Relaxed structures from a DFT study of these cases:
- a 2-atom Mo cluster on bare β-Si3N4(0001)
- a single Mo adatom on bare β-Si3N4(0001)
- a 3-atom Mo cluster on bare β-Si3N4(0001)
- a 4-atom Mo cluster on bare β-Si3N4(0001)
- a 5-atom Mo cluster on bare β-Si3N4(0001)
- a 6-atom Mo cluster on bare β-Si3N4(0001)

They can include metastable forms and reference structures, such as a clean host or a free molecule. Learned potentials proposed many of the starting structures, and made any amorphous part.

A slab (H18Mo2N60Si45), relaxed in rev-vdW-DF2 with the first 60 atoms held:
125
Lattice="13.1581 0 0 -6.5791 11.3953 0 0 0 25.8" pbc="T T F"
H 10.907 0.976 2
H 6.859 1.36 2
H 1.971 1.461 2
H 4.328 4.775 2
H 0.28 5.159 2
H 8.55 5.26 2
H -2.251 8.573 2
H 6.859 8.957 2
H 1.971 9.058 2
H 4.547 1.866 2.36
H -0.658 2.726 2.36
H 9.269 3.005 2.36
H -2.032 5.664 2.36
H 5.922 6.525 2.36
H 2.69 6.803 2.36
H 4.547 9.463 2.36
H -0.657 10.323 2.36
H -3.889 10.601 2.36
N 8.772 0 3.197
Si 10.487 0.212 3.197
Si 7.731 1.379 3.197
Si 1.52 2.207 3.197
N -0.204 2.392 3.197
N 4.609 2.426 3.197
N 8.752 2.779 3.197
N 2.193 3.798 3.197
Si 3.908 4.011 3.197
Si 1.152 5.177 3.197
Si 8.099 6.006 3.197
N -1.97 6.225 3.197
N 6.376 6.19 3.197
N 2.173 6.577 3.197
N -4.386 7.597 3.197
Si -2.672 7.809 3.197
Si 7.731 8.975 3.197
Si 1.52 9.804 3.197
N -0.204 9.989 3.197
N 4.609 10.023 3.197
N -4.406 10.375 3.197
N 4.386 0 4.649
N 10.985 1.02 4.649
N 1.97 1.372 4.649
N 6.782 1.406 4.649
Si 5.059 1.591 4.649
Si -1.152 2.42 4.649
Si 9.251 3.586 4.649
N -2.193 3.798 4.649
N 4.406 4.818 4.649
N 0.203 5.205 4.649
N 8.549 5.171 4.649
Si -1.52 5.39 4.649
Si 5.427 6.218 4.649
Si 2.672 7.384 4.649
N 4.386 7.597 4.649
N -2.173 8.617 4.649
N 1.97 8.969 4.649
N 6.782 9.003 4.649
Si 5.059 9.188 4.649
Si -1.152 10.017 4.649
Si -3.908 11.183 4.649
Si 10.478 0.194 6.08
Si 7.723 1.413 6.128
Si 1.505 2.2 6.091
N -0.22 2.328 6.117
N 4.634 2.414 6.114
N 8.765 2.795 6.108
N 2.185 3.798 6.134
Si 3.914 3.995 6.109
Si 1.171 5.207 6.084
Si 8.091 5.998 6.115
N -1.915 6.225 6.12
N 6.357 6.171 6.109
N 2.162 6.63 6.131
N -4.376 7.598 6.138
Si -2.65 7.79 6.091
Si 7.741 8.988 6.087
Si 1.479 9.794 6.093
N -0.247 9.958 6.137
N 4.653 10.023 6.125
N -4.434 10.418 6.125
N 2.165 11.391 6.151
N 10.865 1.054 7.548
N 8.655 5.197 7.54
N 2.035 1.44 7.588
N 6.801 1.466 7.638
Si 5.027 1.58 7.63
Si -1.146 2.374 7.639
Si 9.351 3.611 7.553
N -2.116 3.794 7.552
N 4.289 4.866 7.559
N 0.239 5.155 7.557
Si -1.485 5.391 7.637
Si 5.381 6.242 7.572
N 4.382 7.628 7.649
N -2.249 8.606 7.59
N 6.806 8.862 7.566
N 2.007 9.035 7.583
N -2.211 11.387 7.629
Si 2.661 7.409 7.67
Si 5.088 9.211 7.661
Si -1.178 9.996 7.675
Si -3.935 11.181 7.667
Si 10.439 0.005 8.82
Si 1.307 2.356 8.832
Si -2.727 7.545 8.848
Si 7.969 8.959 8.814
Si 1.344 9.985 8.841
Si 1.309 5.281 8.862
N 6.419 5.924 8.905
N 4.619 2.537 8.974
N 8.89 2.817 8.993
Si 7.805 1.512 9.104
N -0.283 2.307 9.086
Si 3.814 4.056 9.118
Si 8.131 5.785 9.121
N -1.926 6.16 9.082
N 2.206 6.602 9.094
N -0.248 10.024 9.088
N 4.665 10.028 9.076
N -4.401 10.347 9.061
Mo 6.172 3.947 9.201
N 8.78 0.022 9.317
N 8.761 7.502 9.328
N 2.084 3.81 9.358
Mo 7.78 3.534 10.602

A slab (H18Mo2N60Si45), relaxed in PBEsol with the first 60 atoms held:
125
Lattice="13.1581 0 0 -6.5791 11.3953 0 0 0 25.8" pbc="T T F"
H 10.907 0.976 2
H 6.859 1.36 2
H 1.971 1.461 2
H 4.328 4.775 2
H 0.28 5.159 2
H 8.55 5.26 2
H -2.251 8.573 2
H 6.859 8.957 2
H 1.971 9.058 2
H 4.547 1.866 2.36
H -0.658 2.726 2.36
H 9.269 3.005 2.36
H -2.032 5.664 2.36
H 5.922 6.525 2.36
H 2.69 6.803 2.36
H 4.547 9.463 2.36
H -0.657 10.323 2.36
H -3.889 10.601 2.36
N 8.772 0 3.197
Si 10.487 0.212 3.197
Si 7.731 1.379 3.197
Si 1.52 2.207 3.197
N -0.204 2.392 3.197
N 4.609 2.426 3.197
N 8.752 2.779 3.197
N 2.193 3.798 3.197
Si 3.908 4.011 3.197
Si 1.152 5.177 3.197
Si 8.099 6.006 3.197
N -1.97 6.225 3.197
N 6.376 6.19 3.197
N 2.173 6.577 3.197
N -4.386 7.597 3.197
Si -2.672 7.809 3.197
Si 7.731 8.975 3.197
Si 1.52 9.804 3.197
N -0.204 9.989 3.197
N 4.609 10.023 3.197
N -4.406 10.375 3.197
N 4.386 0 4.649
N 10.985 1.02 4.649
N 1.97 1.372 4.649
N 6.782 1.406 4.649
Si 5.059 1.591 4.649
Si -1.152 2.42 4.649
Si 9.251 3.586 4.649
N -2.193 3.798 4.649
N 4.406 4.818 4.649
N 0.203 5.205 4.649
N 8.549 5.171 4.649
Si -1.52 5.39 4.649
Si 5.427 6.218 4.649
Si 2.672 7.384 4.649
N 4.386 7.597 4.649
N -2.173 8.617 4.649
N 1.97 8.969 4.649
N 6.782 9.003 4.649
Si 5.059 9.188 4.649
Si -1.152 10.017 4.649
Si -3.908 11.183 4.649
Si 10.484 0.206 6.084
Si 7.739 1.386 6.107
Si 1.515 2.212 6.084
N -0.213 2.344 6.111
N 4.594 2.407 6.091
N 8.776 2.775 6.091
Si 3.91 4 6.108
Si 1.157 5.22 6.094
Si 8.088 6.009 6.108
N -1.921 6.204 6.13
N 6.366 6.213 6.091
N 2.167 6.63 6.13
Si -2.637 7.784 6.094
Si 7.737 8.977 6.084
Si 1.48 9.787 6.094
N -0.246 9.957 6.13
N 4.656 10.039 6.111
N -4.443 10.408 6.111
N 2.187 3.822 6.154
N -4.362 7.59 6.154
N 2.175 11.378 6.154
N 10.86 1.088 7.55
N 2.091 1.446 7.55
N 6.76 1.507 7.545
N 4.504 4.787 7.546
N 8.473 5.101 7.546
N 6.786 8.861 7.55
Si 4.996 1.53 7.58
Si -1.117 2.388 7.644
Si 9.335 3.562 7.58
N -2.139 3.784 7.614
N 0.25 5.149 7.587
Si 5.406 6.304 7.58
N 4.371 7.651 7.614
N -2.245 8.604 7.587
N 1.994 9.037 7.587
Si 5.07 9.234 7.644
Si -3.953 11.169 7.644
N -2.233 11.356 7.614
Si -1.484 5.384 7.666
Si 2.658 7.418 7.666
Si -1.175 9.988 7.666
Mo 6.579 3.799 7.961
Si 10.386 0.014 8.788
Si 1.398 2.393 8.788
Si 1.441 5.203 8.82
Si -2.793 7.546 8.82
Si 7.953 8.988 8.788
Si 1.352 10.041 8.82
N 4.867 2.585 8.897
N 8.486 2.922 8.897
N 6.385 5.889 8.897
N -0.193 2.349 9.045
N 4.64 10.054 9.045
N -4.448 10.387 9.045
N -2.027 6.148 9.062
N 2.268 6.566 9.062
N -0.242 10.079 9.062
Si 7.573 1.505 9.246
Si 4.095 4.085 9.248
Si 8.068 5.806 9.247
N 8.753 0.076 9.312
N 2.268 3.777 9.312
N 8.716 7.543 9.312
Mo 6.579 3.797 10.044

A slab (H18Mo2N60Si45), relaxed in rev-vdW-DF2 with the first 60 atoms held:
125
Lattice="13.1581 0 0 -6.5791 11.3953 0 0 0 25.8" pbc="T T F"
H 10.907 0.976 2
H 6.859 1.36 2
H 1.971 1.461 2
H 4.328 4.775 2
H 0.28 5.159 2
H 8.55 5.26 2
H -2.251 8.573 2
H 6.859 8.957 2
H 1.971 9.058 2
H 4.547 1.866 2.36
H -0.658 2.726 2.36
H 9.269 3.005 2.36
H -2.032 5.664 2.36
H 5.922 6.525 2.36
H 2.69 6.803 2.36
H 4.547 9.463 2.36
H -0.657 10.323 2.36
H -3.889 10.601 2.36
N 8.772 0 3.197
Si 10.487 0.212 3.197
Si 7.731 1.379 3.197
Si 1.52 2.207 3.197
N -0.204 2.392 3.197
N 4.609 2.426 3.197
N 8.752 2.779 3.197
N 2.193 3.798 3.197
Si 3.908 4.011 3.197
Si 1.152 5.177 3.197
Si 8.099 6.006 3.197
N -1.97 6.225 3.197
N 6.376 6.19 3.197
N 2.173 6.577 3.197
N -4.386 7.597 3.197
Si -2.672 7.809 3.197
Si 7.731 8.975 3.197
Si 1.52 9.804 3.197
N -0.204 9.989 3.197
N 4.609 10.023 3.197
N -4.406 10.375 3.197
N 4.386 0 4.649
N 10.985 1.02 4.649
N 1.97 1.372 4.649
N 6.782 1.406 4.649
Si 5.059 1.591 4.649
Si -1.152 2.42 4.649
Si 9.251 3.586 4.649
N -2.193 3.798 4.649
N 4.406 4.818 4.649
N 0.203 5.205 4.649
N 8.549 5.171 4.649
Si -1.52 5.39 4.649
Si 5.427 6.218 4.649
Si 2.672 7.384 4.649
N 4.386 7.597 4.649
N -2.173 8.617 4.649
N 1.97 8.969 4.649
N 6.782 9.003 4.649
Si 5.059 9.188 4.649
Si -1.152 10.017 4.649
Si -3.908 11.183 4.649
Si 10.486 0.205 6.089
Si 7.738 1.387 6.114
Si 1.513 2.212 6.089
N -0.216 2.342 6.118
N 4.599 2.406 6.098
N 8.774 2.78 6.098
Si 3.911 4 6.115
Si 1.158 5.22 6.098
Si 8.088 6.008 6.114
N -1.921 6.202 6.135
N 6.363 6.209 6.098
N 2.168 6.63 6.135
Si -2.638 7.782 6.098
Si 7.737 8.979 6.089
Si 1.479 9.789 6.098
N -0.247 9.958 6.135
N 4.659 10.037 6.118
N -4.443 10.412 6.118
N 2.188 3.821 6.152
N -4.364 7.59 6.152
N 2.176 11.38 6.152
N 10.859 1.078 7.563
N 2.083 1.452 7.563
Si 4.997 1.526 7.592
N 6.763 1.499 7.562
Si 9.338 3.565 7.592
N -2.136 3.785 7.622
N 4.496 4.788 7.562
N 0.255 5.149 7.594
N 8.478 5.108 7.562
Si 5.402 6.305 7.592
N 4.369 7.653 7.622
N -2.248 8.6 7.594
N 6.794 8.866 7.563
N 1.992 9.042 7.594
N -2.233 11.353 7.622
Si -1.122 2.381 7.655
Si -1.476 5.386 7.675
Si 2.653 7.424 7.675
Si 5.078 9.234 7.655
Si -1.177 9.981 7.675
Si -3.957 11.176 7.655
Mo 6.578 3.799 7.983
Si 10.4 0.016 8.822
Si 1.392 2.38 8.822
Si 7.944 8.999 8.822
N 4.846 2.574 8.914
N 8.506 2.91 8.914
Si 1.419 5.219 8.854
N 6.385 5.912 8.913
Si -2.769 7.557 8.854
Si 1.349 10.015 8.854
N -0.203 2.342 9.064
N -2.004 6.154 9.079
N 2.252 6.583 9.079
N 4.651 10.049 9.064
N -0.248 10.055 9.079
N -4.45 10.399 9.064
N 8.756 0.058 9.327
Si 7.588 1.498 9.272
N 2.251 3.783 9.328
Si 4.083 4.075 9.275
Si 8.066 5.822 9.273
N 8.73 7.554 9.328
Mo 6.581 3.796 10.077

A slab (H18Mo3N60Si45, net moment 2 μB), relaxed in r2SCAN+rVV10 with the first 60 atoms held:
126
Lattice="13.1581 0 0 -6.5791 11.3953 0 0 0 25.8" pbc="T T F"
H 10.907 0.976 2
H 6.859 1.36 2
H 1.971 1.461 2
H 4.328 4.775 2
H 0.28 5.159 2
H 8.55 5.26 2
H -2.251 8.573 2
H 6.859 8.957 2
H 1.971 9.058 2
H 4.547 1.866 2.36
H -0.658 2.726 2.36
H 9.269 3.005 2.36
H -2.032 5.664 2.36
H 5.922 6.525 2.36
H 2.69 6.803 2.36
H 4.547 9.463 2.36
H -0.657 10.323 2.36
H -3.889 10.601 2.36
N 8.772 0 3.197
Si 10.487 0.212 3.197
Si 7.731 1.379 3.197
Si 1.52 2.207 3.197
N -0.204 2.392 3.197
N 4.609 2.426 3.197
N 8.752 2.779 3.197
N 2.193 3.798 3.197
Si 3.908 4.011 3.197
Si 1.152 5.177 3.197
Si 8.099 6.006 3.197
N -1.97 6.225 3.197
N 6.376 6.19 3.197
N 2.173 6.577 3.197
N -4.386 7.597 3.197
Si -2.672 7.809 3.197
Si 7.731 8.975 3.197
Si 1.52 9.804 3.197
N -0.204 9.989 3.197
N 4.609 10.023 3.197
N -4.406 10.375 3.197
N 4.386 0 4.649
N 10.985 1.02 4.649
N 1.97 1.372 4.649
N 6.782 1.406 4.649
Si 5.059 1.591 4.649
Si -1.152 2.42 4.649
Si 9.251 3.586 4.649
N -2.193 3.798 4.649
N 4.406 4.818 4.649
N 0.203 5.205 4.649
N 8.549 5.171 4.649
Si -1.52 5.39 4.649
Si 5.427 6.218 4.649
Si 2.672 7.384 4.649
N 4.386 7.597 4.649
N -2.173 8.617 4.649
N 1.97 8.969 4.649
N 6.782 9.003 4.649
Si 5.059 9.188 4.649
Si -1.152 10.017 4.649
Si -3.908 11.183 4.649
Si 10.493 0.194 6.071
Si 7.742 1.395 6.099
Si 1.503 2.213 6.072
N -0.224 2.348 6.111
N 4.623 2.411 6.101
N 8.756 2.799 6.099
N 2.193 3.808 6.124
Si 3.924 3.995 6.107
Si 1.169 5.208 6.074
Si 8.075 6.005 6.104
N -1.919 6.211 6.12
N 6.354 6.186 6.101
N 2.158 6.626 6.118
N -4.378 7.595 6.123
Si -2.653 7.777 6.074
Si 7.742 8.99 6.072
Si 1.482 9.802 6.075
N -0.24 9.952 6.119
N 4.658 10.028 6.109
N -4.433 10.415 6.109
N 2.189 11.387 6.121
N 10.872 1.057 7.545
N 2.058 1.447 7.544
N 6.797 1.363 7.541
Si 5.072 1.531 7.546
Si 9.29 3.623 7.547
N 6.804 8.902 7.544
Si -1.152 2.394 7.633
N -2.165 3.797 7.588
N 4.38 4.817 7.558
N 0.256 5.14 7.559
N 8.563 5.201 7.556
Si -1.475 5.38 7.643
Si 5.378 6.245 7.556
Si 2.655 7.425 7.641
N 4.367 7.626 7.578
N -2.249 8.601 7.556
N 1.991 9.041 7.558
Si 5.077 9.202 7.632
Si -1.182 9.982 7.641
Si -3.931 11.192 7.633
N -2.211 11.367 7.585
Si 1.372 2.402 8.766
Si 1.421 5.245 8.794
Si -2.731 7.547 8.798
Si -5.184 9.005 8.769
Si 1.319 9.986 8.799
Si 3.798 11.381 8.766
N -0.212 2.379 9.025
N 4.681 2.402 8.974
N 8.747 2.796 8.954
N 6.35 6.242 8.968
N 2.208 6.619 9.048
N 4.612 10.023 9.023
N -4.414 10.39 9.026
Si 7.639 1.47 9.072
Si 4.041 4.01 9.087
Si 8.043 5.911 9.079
N -1.947 6.17 9.053
N -0.266 9.991 9.054
N 8.729 0.028 9.264
N 2.244 3.8 9.257
N 8.77 7.562 9.262
Mo 7.993 3.731 10.511
Mo 5.964 5.03 10.498
Mo 5.835 2.618 10.58

A slab (H18Mo3N60Si45, net moment 2 μB), relaxed in r2SCAN+rVV10 with the first 60 atoms held:
126
Lattice="13.1581 0 0 -6.5791 11.3953 0 0 0 25.8" pbc="T T F"
H 10.907 0.976 2
H 6.859 1.36 2
H 1.971 1.461 2
H 4.328 4.775 2
H 0.28 5.159 2
H 8.55 5.26 2
H -2.251 8.573 2
H 6.859 8.957 2
H 1.971 9.058 2
H 4.547 1.866 2.36
H -0.658 2.726 2.36
H 9.269 3.005 2.36
H -2.032 5.664 2.36
H 5.922 6.525 2.36
H 2.69 6.803 2.36
H 4.547 9.463 2.36
H -0.657 10.323 2.36
H -3.889 10.601 2.36
N 8.772 0 3.197
Si 10.487 0.212 3.197
Si 7.731 1.379 3.197
Si 1.52 2.207 3.197
N -0.204 2.392 3.197
N 4.609 2.426 3.197
N 8.752 2.779 3.197
N 2.193 3.798 3.197
Si 3.908 4.011 3.197
Si 1.152 5.177 3.197
Si 8.099 6.006 3.197
N -1.97 6.225 3.197
N 6.376 6.19 3.197
N 2.173 6.577 3.197
N -4.386 7.597 3.197
Si -2.672 7.809 3.197
Si 7.731 8.975 3.197
Si 1.52 9.804 3.197
N -0.204 9.989 3.197
N 4.609 10.023 3.197
N -4.406 10.375 3.197
N 4.386 0 4.649
N 10.985 1.02 4.649
N 1.97 1.372 4.649
N 6.782 1.406 4.649
Si 5.059 1.591 4.649
Si -1.152 2.42 4.649
Si 9.251 3.586 4.649
N -2.193 3.798 4.649
N 4.406 4.818 4.649
N 0.203 5.205 4.649
N 8.549 5.171 4.649
Si -1.52 5.39 4.649
Si 5.427 6.218 4.649
Si 2.672 7.384 4.649
N 4.386 7.597 4.649
N -2.173 8.617 4.649
N 1.97 8.969 4.649
N 6.782 9.003 4.649
Si 5.059 9.188 4.649
Si -1.152 10.017 4.649
Si -3.908 11.183 4.649
Si 10.506 0.181 6.075
Si 7.744 1.39 6.071
Si 1.483 2.208 6.074
N -0.241 2.355 6.119
N 4.658 2.432 6.109
N 8.723 2.819 6.11
N 2.189 3.792 6.122
Si 3.914 3.994 6.073
Si 1.161 5.196 6.107
Si 8.08 6.01 6.071
N 6.355 6.146 6.11
N -1.954 6.211 6.098
N 2.177 6.598 6.1
N -4.39 7.605 6.122
Si -2.661 7.792 6.1
Si 7.747 9.008 6.075
Si 1.498 9.8 6.108
N -0.223 9.986 6.099
N 4.66 10.01 6.119
N -4.421 10.425 6.118
N 2.202 11.391 6.123
N 6.805 1.293 7.543
N 4.304 4.852 7.547
N 8.638 5.25 7.544
Si -1.507 5.332 7.543
N -2.214 8.629 7.542
Si -1.209 10.042 7.543
N 4.369 0.033 7.58
N 10.903 1.007 7.559
N 1.994 1.444 7.555
Si 5.08 1.607 7.631
Si -1.182 2.385 7.643
Si 9.227 3.599 7.633
N 10.947 3.772 7.588
N 0.22 5.162 7.556
Si 5.43 6.196 7.634
Si 2.712 7.418 7.551
N 4.415 7.596 7.586
N 6.834 8.945 7.56
N 1.981 8.996 7.563
Si 5.102 9.181 7.644
Si -3.923 11.226 7.639
Si 7.974 1.412 8.766
Si 1.323 2.386 8.799
Si 3.81 3.78 8.767
Si 7.961 6.214 8.765
Si -5.164 9.055 8.798
Si 3.834 11.342 8.795
N -1.928 6.224 8.945
N 4.631 2.425 9.027
N 8.741 2.797 9.026
N 6.377 6.192 9.023
N 2.19 6.582 8.954
N -0.259 9.958 8.966
N -0.262 2.398 9.053
Si 1.078 5.256 9.093
Si -2.534 7.84 9.067
Si 1.449 9.7 9.091
N 4.629 9.973 9.051
N -4.37 10.427 9.052
N 2.165 3.813 9.262
N -4.33 7.618 9.264
N 2.174 11.357 9.26
Mo -0.771 6.449 10.527
Mo 1.356 7.472 10.504
Mo -0.592 8.856 10.593

A slab (H18Mo3N60Si45), relaxed in r2SCAN+rVV10 with the first 60 atoms held:
126
Lattice="13.1581 0 0 -6.5791 11.3953 0 0 0 25.8" pbc="T T F"
H 10.907 0.976 2
H 6.859 1.36 2
H 1.971 1.461 2
H 4.328 4.775 2
H 0.28 5.159 2
H 8.55 5.26 2
H -2.251 8.573 2
H 6.859 8.957 2
H 1.971 9.058 2
H 4.547 1.866 2.36
H -0.658 2.726 2.36
H 9.269 3.005 2.36
H -2.032 5.664 2.36
H 5.922 6.525 2.36
H 2.69 6.803 2.36
H 4.547 9.463 2.36
H -0.657 10.323 2.36
H -3.889 10.601 2.36
N 8.772 0 3.197
Si 10.487 0.212 3.197
Si 7.731 1.379 3.197
Si 1.52 2.207 3.197
N -0.204 2.392 3.197
N 4.609 2.426 3.197
N 8.752 2.779 3.197
N 2.193 3.798 3.197
Si 3.908 4.011 3.197
Si 1.152 5.177 3.197
Si 8.099 6.006 3.197
N -1.97 6.225 3.197
N 6.376 6.19 3.197
N 2.173 6.577 3.197
N -4.386 7.597 3.197
Si -2.672 7.809 3.197
Si 7.731 8.975 3.197
Si 1.52 9.804 3.197
N -0.204 9.989 3.197
N 4.609 10.023 3.197
N -4.406 10.375 3.197
N 4.386 0 4.649
N 10.985 1.02 4.649
N 1.97 1.372 4.649
N 6.782 1.406 4.649
Si 5.059 1.591 4.649
Si -1.152 2.42 4.649
Si 9.251 3.586 4.649
N -2.193 3.798 4.649
N 4.406 4.818 4.649
N 0.203 5.205 4.649
N 8.549 5.171 4.649
Si -1.52 5.39 4.649
Si 5.427 6.218 4.649
Si 2.672 7.384 4.649
N 4.386 7.597 4.649
N -2.173 8.617 4.649
N 1.97 8.969 4.649
N 6.782 9.003 4.649
Si 5.059 9.188 4.649
Si -1.152 10.017 4.649
Si -3.908 11.183 4.649
N 8.77 0.013 6.132
Si 10.497 0.186 6.079
Si 7.749 1.414 6.074
Si 1.498 2.176 6.13
N -0.224 2.391 6.096
N 4.658 2.418 6.112
N 8.75 2.821 6.117
N 2.201 3.775 6.137
Si 3.921 3.98 6.074
Si 1.166 5.175 6.074
Si 8.056 6.004 6.077
N -1.935 6.229 6.104
N 6.334 6.165 6.121
N 2.146 6.61 6.109
N 8.742 7.598 6.145
Si -2.678 7.794 6.07
Si 7.732 9.021 6.115
Si 1.503 9.81 6.071
N -0.217 9.943 6.106
N 4.617 10.002 6.103
N -4.38 10.389 6.098
N 10.976 1.013 7.524
N 0.224 5.087 7.542
N -2.267 8.64 7.53
N 2.052 9.052 7.547
N 4.453 0.004 7.555
N 1.944 1.327 7.588
N 6.826 1.362 7.552
Si 5.096 1.593 7.629
Si -1.181 2.493 7.566
Si 9.245 3.622 7.636
N -2.206 3.846 7.592
N 4.32 4.809 7.555
N 8.563 5.221 7.552
Si -1.495 5.424 7.633
Si 5.391 6.182 7.643
Si 2.641 7.396 7.632
N 4.365 7.571 7.594
Si 5.027 9.141 7.592
N 6.794 9.139 7.599
Si -1.149 9.98 7.623
Si -3.814 11.18 7.564
Mo 12.822 0.159 8.841
Si 7.947 1.466 8.809
Si 3.817 3.756 8.795
Si 1.384 5.23 8.775
Si 7.905 6.168 8.798
Si -2.757 7.589 8.774
Si 1.341 9.967 8.783
N -0.221 2.22 8.938
Si 10.469 0.202 9.047
N 4.614 2.382 9.034
N 8.825 2.786 9.04
N -1.922 6.242 9.027
N 6.32 6.205 9.04
N 2.131 6.627 9.028
N -0.239 9.955 9.035
N 4.624 10.051 8.982
N -4.189 10.256 8.966
Si 1.471 2.098 9.229
Si 7.719 9.055 9.159
N 8.738 0.008 9.306
N 2.17 3.795 9.267
N 8.756 7.573 9.257
Mo -4.848 11.352 10.467
Mo 6.346 10.281 10.77

A slab (H18Mo3N60Si45, net moment 2 μB), relaxed in r2SCAN+rVV10 with the first 60 atoms held:
126
Lattice="13.1581 0 0 -6.5791 11.3953 0 0 0 25.8" pbc="T T F"
H 10.907 0.976 2
H 6.859 1.36 2
H 1.971 1.461 2
H 4.328 4.775 2
H 0.28 5.159 2
H 8.55 5.26 2
H -2.251 8.573 2
H 6.859 8.957 2
H 1.971 9.058 2
H 4.547 1.866 2.36
H -0.658 2.726 2.36
H 9.269 3.005 2.36
H -2.032 5.664 2.36
H 5.922 6.525 2.36
H 2.69 6.803 2.36
H 4.547 9.463 2.36
H -0.657 10.323 2.36
H -3.889 10.601 2.36
N 8.772 0 3.197
Si 10.487 0.212 3.197
Si 7.731 1.379 3.197
Si 1.52 2.207 3.197
N -0.204 2.392 3.197
N 4.609 2.426 3.197
N 8.752 2.779 3.197
N 2.193 3.798 3.197
Si 3.908 4.011 3.197
Si 1.152 5.177 3.197
Si 8.099 6.006 3.197
N -1.97 6.225 3.197
N 6.376 6.19 3.197
N 2.173 6.577 3.197
N -4.386 7.597 3.197
Si -2.672 7.809 3.197
Si 7.731 8.975 3.197
Si 1.52 9.804 3.197
N -0.204 9.989 3.197
N 4.609 10.023 3.197
N -4.406 10.375 3.197
N 4.386 0 4.649
N 10.985 1.02 4.649
N 1.97 1.372 4.649
N 6.782 1.406 4.649
Si 5.059 1.591 4.649
Si -1.152 2.42 4.649
Si 9.251 3.586 4.649
N -2.193 3.798 4.649
N 4.406 4.818 4.649
N 0.203 5.205 4.649
N 8.549 5.171 4.649
Si -1.52 5.39 4.649
Si 5.427 6.218 4.649
Si 2.672 7.384 4.649
N 4.386 7.597 4.649
N -2.173 8.617 4.649
N 1.97 8.969 4.649
N 6.782 9.003 4.649
Si 5.059 9.188 4.649
Si -1.152 10.017 4.649
Si -3.908 11.183 4.649
N 8.767 -0.001 6.132
Si 10.493 0.221 6.115
Si 7.743 1.392 6.073
Si 1.518 2.238 6.084
N -0.202 2.393 6.085
N 4.67 2.406 6.13
N 8.767 2.773 6.086
N 2.234 3.823 6.112
Si 3.958 3.98 6.083
Si 1.176 5.195 6.062
Si 8.074 5.983 6.105
N -1.922 6.234 6.109
N 6.349 6.174 6.103
N 2.147 6.621 6.107
N 8.756 7.582 6.149
Si -2.676 7.794 6.084
Si 7.733 8.989 6.128
Si 1.491 9.805 6.075
N -0.24 9.939 6.122
N 4.6 10.021 6.068
N -4.432 10.412 6.133
N 2.037 1.483 7.525
Si -1.169 2.447 7.543
N 0.251 5.099 7.528
N 8.541 5.113 7.516
N 2.055 9.043 7.54
Si 4.963 9.133 7.492
N 10.978 1.032 7.564
N 6.83 1.327 7.562
Si 9.281 3.554 7.589
N -2.178 3.818 7.552
N 4.424 4.806 7.575
Si -1.476 5.395 7.622
Si 5.425 6.225 7.587
Si 2.618 7.396 7.633
N 4.343 7.556 7.586
N -2.325 8.642 7.578
N 6.736 8.925 7.577
Si -3.908 11.27 7.58
N -2.194 11.377 7.638
Si 5.102 1.565 7.659
Si -1.174 9.969 7.655
Si 8.014 1.405 8.791
Si 3.888 3.769 8.809
Si 1.398 5.237 8.768
Si -2.779 7.515 8.782
Si 1.37 9.982 8.781
N -0.156 2.511 8.938
N 6.506 6.407 8.921
N 4.686 10.043 8.884
N 8.843 2.76 9.011
N -1.875 6.208 9.021
N 2.145 6.629 9.04
N -0.215 9.95 9.03
Si 10.651 0.221 9.146
Si 1.546 2.176 9.063
N 4.645 2.377 9.066
Si 8.12 5.713 9.069
Si 7.18 8.018 9.111
N -4.687 10.756 9.053
N 2.242 3.826 9.25
N 8.784 7.385 9.301
N 2.244 11.368 9.279
Mo 6.616 10.341 9.398
Mo -0.592 1.372 10.435
Mo 1.506 0.355 10.751
